Relaxed surfaces of Sr3Ta4O13 (P21)

Miller indices refer to the conventional cell with roughly a = 7.8 Å, b = 5.6 Å, c = 24.8 Å, beta = 94.5°. A slab's termination, or an adsorbate's site, needn't be the most stable one. Unless it was free, the lattice is the bulk crystal's, which may come from another functional.

A (21-3) slab (208 O, 48 Sr and 64 Ta atoms), relaxed in r2SCAN+rVV10 with the first 129 atoms held:
320
Lattice="13.7016 0 0 -1.2913 25.889 0 0 0 27.9112" pbc="T T F"
Ta 11.564 4.52 11.743
O 8.92 17.066 11.736
Ta 4.742 4.527 11.771
O 10.492 6.13 11.806
O 12.418 10.113 11.801
O 1.226 11.608 11.779
Sr 0.334 14.033 11.834
O 12.512 2.732 11.903
Sr 6.918 14.37 11.891
Sr 1.259 3.67 12.017
O 8.325 11.58 12.044
O 6.698 23.336 11.968
O 3.814 6.195 12.05
O -0.002 20.411 12.056
O 2.36 17.178 12.194
Sr 4.585 18.577 12.248
Ta 1.187 18.667 12.226
Ta 8.026 18.676 12.196
Sr 11.439 18.743 12.196
Ta 5.401 24.835 12.322
Ta 12.263 24.83 12.254
Ta 2.392 7.641 12.44
Sr 5.794 7.748 12.414
Ta 9.222 7.652 12.415
Sr 10.617 12.169 12.45
Sr 12.645 7.581 12.464
O 9.303 14.346 12.518
Sr 1.962 23.784 12.501
Sr 7.766 2.681 12.591
O 7.253 20.59 12.614
Sr 9.158 22.647 12.62
O 3.697 25.806 12.571
Sr 3.524 11.942 12.729
O 2.641 14.309 12.717
O 10.193 3.47 12.772
O 4.865 16.126 12.845
Ta 5.723 21.78 12.833
Ta 11.116 1.646 12.87
Ta 4.2 1.657 12.853
O 1.006 8.886 12.896
Ta 12.591 21.789 12.869
O 6.168 4.974 13.035
Ta 0.112 10.831 13.036
Ta 6.984 10.866 13.045
O 3.608 3.592 13.14
O 7.958 8.928 13.074
O 5.933 12.403 13.135
O 4.378 23.247 13.102
O 12.254 0.11 13.171
O 11.217 16.308 13.155
O 1.195 6.15 13.323
O -0.211 17.963 13.326
O 12.885 12.386 13.393
O 12.366 5.112 13.464
O 6.775 17.997 13.481
O 11.499 23.368 13.466
O -0.045 25.254 13.474
O 9.367 19.134 13.588
O 10.567 8.081 13.812
O 2.067 19.478 13.804
O 9.506 1.102 13.875
O 8.453 6.328 13.878
O 0.066 15.172 13.93
O 4.667 20.537 13.865
O 6.069 25.267 14.025
O 11.694 20.602 14.107
O 3.267 7.931 14.189
O 5.471 9.695 14.151
O 0.343 22.181 14.181
O 5.771 2.071 14.26
O 7.057 15.167 14.266
O 3.102 1.288 14.455
O 1.448 11.073 14.501
O 0.78 3.612 14.609
O 12.66 9.796 14.577
Ta 12.614 16.422 14.577
Ta 5.773 16.459 14.592
O 6.543 22.323 14.612
O 11.87 2.377 14.692
O 8.676 24.215 14.669
Ta 0.12 5.519 14.823
Ta 6.942 5.513 14.795
O 10.305 12.601 14.831
O 4.297 18.059 14.788
O 5.87 7.123 14.858
O 7.796 11.105 14.853
Sr 9.413 15.026 14.886
Sr 2.295 15.363 14.943
O 7.889 3.725 14.955
O 2.075 24.329 15.02
Sr 10.338 4.663 15.069
O 12.893 7.188 15.102
O 3.703 12.573 15.096
O 9.078 21.404 15.108
O 11.439 18.17 15.246
Ta 3.404 19.668 15.248
Sr 6.817 19.736 15.248
Sr -0.038 19.57 15.3
Ta 10.266 19.659 15.279
Ta 7.641 25.823 15.307
Ta 0.779 25.828 15.374
Ta 4.6 8.645 15.467
Sr 8.022 8.574 15.516
Ta 11.472 8.634 15.492
Sr 1.172 8.741 15.466
Sr 5.994 13.162 15.502
O 0.366 0.91 15.623
Sr 3.144 3.674 15.643
O 4.681 15.338 15.57
Sr 11.041 24.776 15.553
O 2.63 21.583 15.666
Sr 4.535 23.639 15.672
O 5.571 4.463 15.824
Sr 12.603 12.934 15.781
O 11.721 15.302 15.769
Ta 6.494 2.638 15.922
Ta 13.279 2.65 15.906
O 10.086 9.879 15.948
O 0.243 17.118 15.897
Ta 1.101 22.772 15.885
Ta 7.968 22.781 15.921
O 1.545 5.967 16.087
O 3.336 9.92 16.126
Ta 9.191 11.824 16.088
Ta 2.361 11.859 16.097
O 7.631 1.102 16.223
O 12.687 4.584 16.192
O 6.595 17.301 16.207
O -0.245 24.24 16.154
O 9.092 14.032 7.322
O 2.694 14.411 7.643
O 11.392 17.386 7.738
O 3.962 4.374 7.891
O 12.306 6.025 8.083
O 0.912 0.381 8.177
O 0.978 7.773 8.225
O 0.383 16.694 8.202
O 7.029 16.703 8.23
O 9.361 20.114 8.213
O 9.752 1.846 8.373
O 4.172 22.376 8.407
O 10.607 25.353 8.435
O 8.154 4.952 8.527
O 7.975 7.667 8.526
O 10.453 9.335 8.512
Ta 8.052 14.885 8.479
Ta 1.252 14.98 8.572
O 2.037 20.419 8.594
O 7.255 0.638 8.731
O 3.336 1.841 8.731
O 1.301 5.103 8.679
O 3.48 9.194 8.73
Sr 4.644 12.875 8.733
Sr 11.477 12.971 8.741
O 4.693 19.329 8.67
Ta 2.545 3.698 8.831
O 5.926 10.747 8.822
Sr 3.231 6.864 8.906
Sr 10.346 7.029 8.94
Sr 9.353 17.868 8.942
O 11.171 22.447 8.897
Sr 5.661 2.644 9.039
O 12.873 10.869 8.997
O 0.061 13.712 9.006
Sr 2.275 17.988 9.049
Ta 9.24 3.525 9.065
Ta 12.521 17.757 9.085
Ta -0.05 6.583 9.162
Ta 5.747 17.835 9.16
O 6.919 13.731 9.261
Sr 12.45 1.595 9.445
O 11.907 19.571 9.361
Ta 3.281 23.771 9.367
Ta 10.037 23.981 9.4
O 8.115 24.71 9.35
O 1.895 24.979 9.384
Ta 6.984 6.54 9.536
Ta 1.902 0.764 9.579
Ta 3.508 20.786 9.643
Sr 6.589 22.743 9.568
Ta 8.754 0.593 9.734
O 1.05 2.535 9.735
Sr 8.253 10.201 9.708
Ta 10.163 20.88 9.652
Sr -0.174 21.479 9.749
O 5.54 7.702 9.799
Sr 1.318 9.778 9.763
O 9.239 15.356 9.812
O 10.754 4.091 9.908
Ta 4.718 9.865 9.938
Ta 11.581 9.895 9.872
O 12.505 8.037 9.993
O 4.426 16.924 9.99
O 8.862 22.253 10.038
O 10.438 11.449 10.137
O 8.124 2.708 10.241
O 5.811 4.945 10.153
O 2.007 15.451 10.22
O 3.723 11.41 10.304
O 11.46 16.987 10.401
O 0.382 18.265 10.433
O 2.501 22.429 10.413
O 4.66 24.332 10.376
O 3.205 4.156 10.495
O 6.669 18.461 10.582
O 0.446 0.038 10.817
O 13.05 5.296 10.826
O 1.49 7.209 10.772
O 4.62 14.27 10.765
O 9.272 19.514 10.807
O 2.793 19.591 10.947
O 11.608 14.236 11.03
O 5.029 21.206 10.98
O 10.364 1.131 11.109
O 9.933 8.725 11.072
O 10.568 24.305 11.109
O 7.84 6.788 11.162
O 7.75 0.247 11.375
O 11.237 21.287 11.444
O 5.399 2.617 11.526
O 6.141 10.003 11.46
O 2.878 1.296 11.577
O 3.575 8.892 11.557
Ta 3.519 15.445 11.619
Ta 10.39 15.507 11.606
O -0.391 23.202 11.56
O 1.36 13.421 16.285
O 8.869 18.841 16.276
O 10.211 7.165 16.376
O 2.234 18.891 16.408
O 10.27 0.355 16.532
O 7.694 6.104 16.541
O 8.28 13.366 16.468
O 6.866 24.348 16.471
O 4.767 20.023 16.64
O -0.079 21.588 16.728
O 6.02 9.383 16.797
O 11.097 20.386 16.799
O 4.94 1.989 16.862
O 3.924 7.415 16.915
O 2.741 0.322 17.044
O 0.709 10.869 17.084
O 9.088 16.031 17.135
O 9.543 23.289 17.058
O 1.186 2.92 17.201
O 12.335 8.943 17.241
O 2.454 16.165 17.329
O 7.252 21.726 17.334
O 12.138 2.264 17.423
O 10.779 12.039 17.392
O 9.872 4.509 17.495
O 7.037 3.462 17.716
O 1.819 23.212 17.718
O 8.294 10.821 17.842
Ta 8.026 17.457 17.756
Ta 1.227 17.611 17.82
O -0.17 19.109 17.757
O 4.224 25.108 17.752
O 3.33 4.735 17.933
O 1.218 8.201 17.932
O 3.243 12.009 17.885
Sr 4.628 17.17 17.941
Ta 2.289 6.428 17.989
Ta 9.28 6.527 17.956
O 5.833 13.597 17.963
Sr 11.557 17.557 18.038
O 4.701 22.516 17.974
O 6.885 19.281 18.105
Sr 5.57 5.915 18.167
O 8.291 8.194 18.222
Ta 5.623 20.748 18.164
Ta 6.804 9.604 18.448
O 11.304 25.472 18.373
Ta 4.528 0.89 18.468
Sr 10.372 9.456 18.532
Ta 0.185 9.778 18.465
O 12.927 13.562 18.472
Ta -0.948 20.863 18.476
Ta 11.219 0.976 18.61
Ta 8.612 3.64 18.558
Sr 9.28 20.393 18.646
Sr -0.029 24.756 18.621
Sr 6.543 25.738 18.562
Sr 1.472 14.421 18.672
Sr 8.176 14.353 18.695
O 11.885 22.794 18.669
O 9.308 1.925 18.825
Ta 1.908 3.453 18.822
O 0.965 5.324 18.799
O 6.873 16.415 18.793
O 0.09 16.49 18.763
Ta 3.256 23.646 18.822
Ta 10.158 23.696 18.786
Ta 4.666 12.622 18.939
Sr 12.44 4.233 18.991
Sr 3.523 9.237 18.962
Ta 11.589 12.487 19.016
O 9.313 18.034 18.953
O 10.633 6.945 19.069
O 2.448 18.265 19.067
O 3.282 2.195 19.206
O 8.942 25.235 19.212
O 5.918 8.266 19.311
O 5.646 10.975 19.345
O 6.016 1.264 19.404
O 8.29 5.294 19.4
O 12.299 10.718 19.43
O 11.514 19.894 19.405
O 3.233 6.969 19.454
O 2.373 25.273 19.48
O 1.386 10.194 19.734
O 4.811 20.222 19.667
O 0.376 21.224 19.651
O 9.304 22.528 19.828
O 10.241 13.289 19.913
O 11.663 1.964 20.01
O 0.63 3.051 20.003
O 3.805 13.709 20.07
Sr 2.47 20.363 20.286
O 3.208 22.69 20.339
